Relaxed surfaces of VP2O7 (P-1)

Miller indices refer to the conventional cell with roughly a = 6.2 Å, b = 6.2 Å, c = 7.8 Å, alpha = 96.6°, beta = 103.1°, gamma = 105.8°. A slab's termination, or an adsorbate's site, needn't be the most stable one. Unless it was free, the lattice is the bulk crystal's, which may come from another functional.

A (010) slab (28 O, 8 P and 4 V atoms, net moment 4 μB), relaxed in r2SCAN+U:
40
Lattice="6.2271 0 0 1.766 7.5777 0 0 0 26.2665" pbc="T T F"
O 6.08 2.078 7.103
P 6.018 1.584 8.463
O 5.821 0.021 8.6
O 5.895 5.614 9.065
O 1.194 1.763 9.277
V 1.545 5.979 9.32
O 3.474 6.284 9.25
O 4.939 2.187 9.396
O 1.871 4.165 9.445
P 4.7 5.81 9.973
P 1.583 2.902 10.299
O 4.394 4.558 10.789
O 2.808 2.453 11.049
O 5.082 6.933 11.044
O 7.548 6.339 11.111
V 4.731 2.791 11.155
O 6.639 3.128 11.239
O 4.998 1.018 11.795
P 6.443 7.125 11.862
O 4.56 3.287 13.063
O 6.268 6.572 13.236
P 4.365 2.722 14.43
O 4.017 1.261 14.487
O 4.169 6.724 15.053
V 6.088 7.055 15.14
O 3.265 3.524 15.179
O 1.773 7.407 15.248
O 5.721 2.893 15.267
O 6.424 5.271 15.479
P 3.001 6.947 15.992
P 6.112 4.035 16.312
O 4.098 0.078 16.875
O 2.707 5.691 16.852
O 1.625 0.511 17.013
O 1.111 3.566 17.043
V 3.039 3.878 16.966
O 4.917 4.245 17.222
O 3.233 2.25 17.687
P 3.027 0.695 17.821
O 2.986 0.183 19.175

A (010) slab with OH added as an adsorbate (1 H, 29 O, 8 P and 4 V atoms, net moment 3 μB), relaxed in r2SCAN+U with the first 11 atoms held:
42
Lattice="6.2271 0 0 1.766 7.5777 0 0 0 26.2665" pbc="T T F"
O 6.032 2.163 5.921
P 6.018 1.626 7.266
O 5.796 0.079 7.386
O 5.902 5.646 7.833
O 3.482 6.353 8.003
O 1.191 1.809 8.067
V 1.553 6.011 8.086
O 4.971 2.257 8.243
O 1.889 4.203 8.191
P 4.7 5.863 8.74
P 1.592 2.961 9.077
O 4.362 4.646 9.574
O 2.82 2.478 9.806
O 5.109 7.014 9.782
V 4.724 2.843 9.942
O 7.546 6.333 9.883
O 6.655 3.213 10.006
O 5.092 1.035 10.585
P 6.463 7.172 10.619
O 4.581 3.265 11.789
O 6.251 6.633 12.006
P 4.379 2.837 13.216
O 4.089 1.331 13.335
O 3.393 3.75 13.905
O 4.172 6.8 13.857
V 6.072 7.148 13.881
O 5.793 2.98 13.967
O 1.778 7.464 14.135
O 6.426 5.365 14.267
P 3.009 6.957 14.823
P 6.164 4.089 15.042
O 2.757 5.67 15.637
O 3.34 2.136 15.698
O 1.186 3.59 15.722
O 5.86 7.417 15.835
V 3.086 3.89 15.937
O 1.634 0.404 15.98
O 4.987 4.224 16
P 3.114 0.811 16.475
O 3.012 3.636 17.61
O 3.126 1.084 17.929
H 3.072 2.662 17.97

A (010) slab with O added as an adsorbate (29 O, 8 P and 4 V atoms, net moment 2 μB), relaxed in r2SCAN+U with the first 11 atoms held:
41
Lattice="6.2271 0 0 1.766 7.5777 0 0 0 26.2665" pbc="T T F"
O 6.032 2.163 5.921
P 6.018 1.626 7.266
O 5.796 0.079 7.386
O 5.902 5.646 7.833
O 3.482 6.353 8.003
O 1.191 1.809 8.067
V 1.553 6.011 8.086
O 4.971 2.257 8.243
O 1.889 4.203 8.191
P 4.7 5.863 8.74
P 1.592 2.961 9.077
O 4.369 4.664 9.595
O 2.825 2.485 9.802
O 5.111 7.044 9.754
O 7.549 6.326 9.885
V 4.732 2.852 9.975
O 6.658 3.223 10.005
O 5.105 1.024 10.605
P 6.46 7.173 10.584
O 4.608 3.255 11.806
O 6.211 6.567 11.956
O 4.12 1.245 13.187
P 4.344 2.77 13.229
O 4.179 6.802 13.62
V 6.052 7.08 13.772
O 3.281 3.515 13.939
O 1.726 7.379 13.853
O 5.746 2.922 14.02
O 6.336 5.329 14.235
P 2.986 6.954 14.587
P 6.108 4.058 15.08
O 2.752 5.726 15.417
O 4.025 0.01 15.458
O 1.605 0.579 15.538
O 1.145 3.635 15.765
O 4.937 4.246 16.022
V 3.023 3.995 16.158
P 2.959 0.681 16.441
O 3.283 2.166 16.394
O 2.875 4.407 17.642
O 4.634 7.564 17.71

A (010) slab with O2H added as an adsorbate (1 H, 30 O, 8 P and 4 V atoms, net moment 3 μB), relaxed in r2SCAN+U with the first 11 atoms held:
43
Lattice="6.2271 0 0 1.766 7.5777 0 0 0 26.2665" pbc="T T F"
O 6.032 2.163 5.921
P 6.018 1.626 7.266
O 5.796 0.079 7.386
O 5.902 5.646 7.833
O 3.482 6.353 8.003
O 1.191 1.809 8.067
V 1.553 6.011 8.086
O 4.971 2.257 8.243
O 1.889 4.203 8.191
P 4.7 5.863 8.74
P 1.592 2.961 9.077
O 4.384 4.664 9.611
O 5.116 7.054 9.728
O 2.823 2.495 9.814
O 7.562 6.363 9.863
V 4.729 2.854 9.965
O 6.657 3.202 10.016
O 5.076 1.048 10.603
P 6.456 7.183 10.582
O 4.548 3.264 11.861
O 6.208 6.568 11.924
O 4.03 1.293 13.344
P 4.345 2.791 13.278
O 4.136 6.764 13.61
V 6.031 7.072 13.763
O 7.956 7.428 13.84
O 3.321 3.609 14.031
O 5.741 2.936 14.067
O 6.368 5.328 14.241
P 2.969 6.99 14.559
P 6.124 4.089 15.104
O 1.615 0.65 15.514
O 2.748 5.84 15.524
O 5.788 7.468 15.682
O 1.147 3.645 15.812
V 3.047 3.999 15.95
O 4.973 4.294 16.069
P 2.966 0.733 16.353
O 3.316 2.183 16.471
O 2.996 4.553 17.731
O 2.671 0.246 17.796
H 4.161 6.896 17.917
O 3.445 5.346 18.573

A (010) slab with O2H added as an adsorbate (1 H, 30 O, 8 P and 4 V atoms, net moment 3 μB), relaxed in r2SCAN+U with the first 11 atoms held:
43
Lattice="6.2271 0 0 1.766 7.5777 0 0 0 26.2665" pbc="T T F"
O 6.032 2.163 5.921
P 6.018 1.626 7.266
O 5.796 0.079 7.386
O 5.902 5.646 7.833
O 3.482 6.353 8.003
O 1.191 1.809 8.067
V 1.553 6.011 8.086
O 4.971 2.257 8.243
O 1.889 4.203 8.191
P 4.7 5.863 8.74
P 1.592 2.961 9.077
O 4.384 4.663 9.611
O 5.116 7.054 9.728
O 2.823 2.495 9.814
O 7.565 6.364 9.861
V 4.728 2.854 9.966
O 6.656 3.201 10.016
O 5.075 1.047 10.605
P 6.457 7.181 10.581
O 4.531 3.269 11.866
O 6.212 6.556 11.918
O 4.05 1.277 13.324
P 4.355 2.776 13.28
O 4.149 6.761 13.587
V 6.038 7.062 13.758
O 1.737 7.409 13.819
O 5.768 2.919 14.042
O 3.34 3.566 14.073
O 6.377 5.316 14.238
P 2.975 6.96 14.532
P 6.146 4.066 15.085
O 2.756 5.773 15.449
O 1.605 0.599 15.516
O 5.795 7.479 15.666
O 1.172 3.631 15.796
V 3.066 3.982 16.007
O 4.988 4.249 16.048
P 2.951 0.698 16.363
O 3.277 2.165 16.473
O 3.079 4.577 17.592
O 2.669 0.196 17.79
H 4.111 6.843 17.932
O 3.488 5.379 18.478

A (010) slab with O2H added as an adsorbate (1 H, 30 O, 8 P and 4 V atoms, net moment 3 μB), relaxed in r2SCAN+U with the first 11 atoms held:
43
Lattice="6.2271 0 0 1.766 7.5777 0 0 0 26.2665" pbc="T T F"
O 6.032 2.163 5.921
P 6.018 1.626 7.266
O 5.796 0.079 7.386
O 5.902 5.646 7.833
O 3.482 6.353 8.003
O 1.191 1.809 8.067
V 1.553 6.011 8.086
O 4.971 2.257 8.243
O 1.889 4.203 8.191
P 4.7 5.863 8.74
P 1.592 2.961 9.077
O 4.374 4.662 9.598
O 2.825 2.488 9.804
O 5.113 7.043 9.751
O 7.559 6.346 9.87
V 4.728 2.851 9.969
O 6.657 3.208 10.012
O 5.091 1.033 10.609
P 6.462 7.175 10.583
O 4.556 3.269 11.83
O 6.232 6.547 11.939
O 3.955 1.241 13.203
P 4.348 2.69 13.217
O 4.143 6.667 13.65
V 6.073 7.002 13.767
O 1.742 7.38 13.884
O 5.747 2.793 14.008
O 3.351 3.536 14.005
O 6.428 5.185 14.164
P 2.981 6.887 14.583
P 6.136 3.973 15.011
O 2.696 5.629 15.434
O 5.821 7.49 15.519
O 1.611 0.432 15.633
O 1.158 3.518 15.747
V 3.036 3.884 15.887
O 4.966 4.162 15.969
O 3.273 2.128 16.287
P 3.006 0.603 16.444
O 3.078 4.367 17.602
O 2.938 0.099 17.806
O 3.89 3.818 18.554
H 4.123 4.611 19.071

A (010) slab with O2H added as an adsorbate (1 H, 30 O, 8 P and 4 V atoms, net moment 3 μB), relaxed in r2SCAN+U with the first 11 atoms held:
43
Lattice="6.2271 0 0 1.766 7.5777 0 0 0 26.2665" pbc="T T F"
O 6.032 2.163 5.921
P 6.018 1.626 7.266
O 5.796 0.079 7.386
O 5.902 5.646 7.833
O 3.482 6.353 8.003
O 1.191 1.809 8.067
V 1.553 6.011 8.086
O 4.971 2.257 8.243
O 1.889 4.203 8.191
P 4.7 5.863 8.74
P 1.592 2.961 9.077
O 4.381 4.666 9.61
O 5.119 7.059 9.725
O 2.823 2.49 9.81
O 7.563 6.358 9.865
V 4.728 2.85 9.966
O 6.656 3.208 10.011
O 5.09 1.044 10.606
P 6.459 7.182 10.579
O 4.556 3.256 11.856
O 6.206 6.568 11.922
O 4.026 1.284 13.332
P 4.348 2.779 13.273
O 4.144 6.735 13.616
V 6.035 7.061 13.76
O 1.737 7.425 13.838
O 3.321 3.599 14.019
O 5.741 2.925 14.066
O 6.384 5.318 14.239
P 2.973 6.981 14.557
P 6.123 4.082 15.1
O 1.63 0.644 15.505
O 2.743 5.837 15.528
O 5.8 7.458 15.677
O 1.144 3.633 15.812
V 3.04 3.992 15.938
O 4.968 4.294 16.057
P 2.978 0.724 16.348
O 3.326 2.173 16.481
O 3.011 4.533 17.744
O 2.684 0.222 17.789
H 4.24 6.854 17.896
O 3.564 5.261 18.577

A (010) slab with O2H added as an adsorbate (1 H, 30 O, 8 P and 4 V atoms, net moment 3 μB), relaxed in r2SCAN+U with the first 11 atoms held:
43
Lattice="6.2271 0 0 1.766 7.5777 0 0 0 26.2665" pbc="T T F"
O 6.032 2.163 5.921
P 6.018 1.626 7.266
O 5.796 0.079 7.386
O 5.902 5.646 7.833
O 3.482 6.353 8.003
O 1.191 1.809 8.067
V 1.553 6.011 8.086
O 4.971 2.257 8.243
O 1.889 4.203 8.191
P 4.7 5.863 8.74
P 1.592 2.961 9.077
O 4.372 4.663 9.598
O 2.824 2.481 9.8
O 5.126 7.041 9.753
O 7.582 6.354 9.865
V 4.724 2.851 9.978
O 6.655 3.216 10.009
O 5.103 1.033 10.614
P 6.479 7.174 10.576
O 4.513 3.261 11.838
O 6.278 6.523 11.926
O 4.018 1.204 13.191
P 4.383 2.66 13.232
O 4.242 6.607 13.566
V 6.159 6.962 13.741
O 1.828 7.279 13.833
O 5.836 2.759 13.917
O 3.412 3.46 14.096
O 6.508 5.156 14.185
P 3.097 6.847 14.511
P 6.279 3.883 14.958
O 1.71 0.5 15.452
O 2.915 5.638 15.46
O 5.894 7.48 15.492
O 1.307 3.396 15.626
V 3.211 3.873 16.011
O 5.116 4.025 15.953
P 3.025 0.552 16.384
O 3.365 2.061 16.488
O 2.352 4.346 17.553
O 4.545 7.391 17.633
H 3.755 5.726 17.721
O 3.669 4.724 17.849

A (010) slab (28 O, 8 P and 4 V atoms, net moment 4 μB), relaxed in r2SCAN+U with the first 11 atoms held:
40
Lattice="6.2271 0 0 1.766 7.5777 0 0 0 26.2665" pbc="T T F"
O 6.032 2.163 5.921
P 6.018 1.626 7.266
O 5.796 0.079 7.386
O 5.902 5.646 7.833
O 3.482 6.353 8.003
O 1.191 1.809 8.067
V 1.553 6.011 8.086
O 4.971 2.257 8.243
O 1.889 4.203 8.191
P 4.7 5.863 8.74
P 1.592 2.961 9.077
O 4.368 4.654 9.585
O 2.823 2.483 9.803
O 5.11 7.031 9.766
O 7.552 6.338 9.878
V 4.727 2.846 9.957
O 6.656 3.214 10.007
O 5.093 1.03 10.604
P 6.46 7.17 10.601
O 4.574 3.282 11.806
O 6.233 6.566 11.969
O 3.947 1.242 13.173
P 4.347 2.679 13.174
O 4.147 6.637 13.763
V 6.076 7.002 13.817
O 3.257 3.513 13.896
O 5.697 2.818 14.009
O 1.753 7.367 13.972
O 6.435 5.195 14.192
P 2.985 6.887 14.695
P 6.106 3.985 15.037
O 4.064 0.008 15.531
O 2.691 5.644 15.581
O 1.62 0.459 15.708
V 3.027 3.838 15.689
O 1.099 3.498 15.772
O 4.906 4.2 15.946
O 3.245 2.189 16.383
P 3.018 0.644 16.508
O 3.004 0.113 17.855
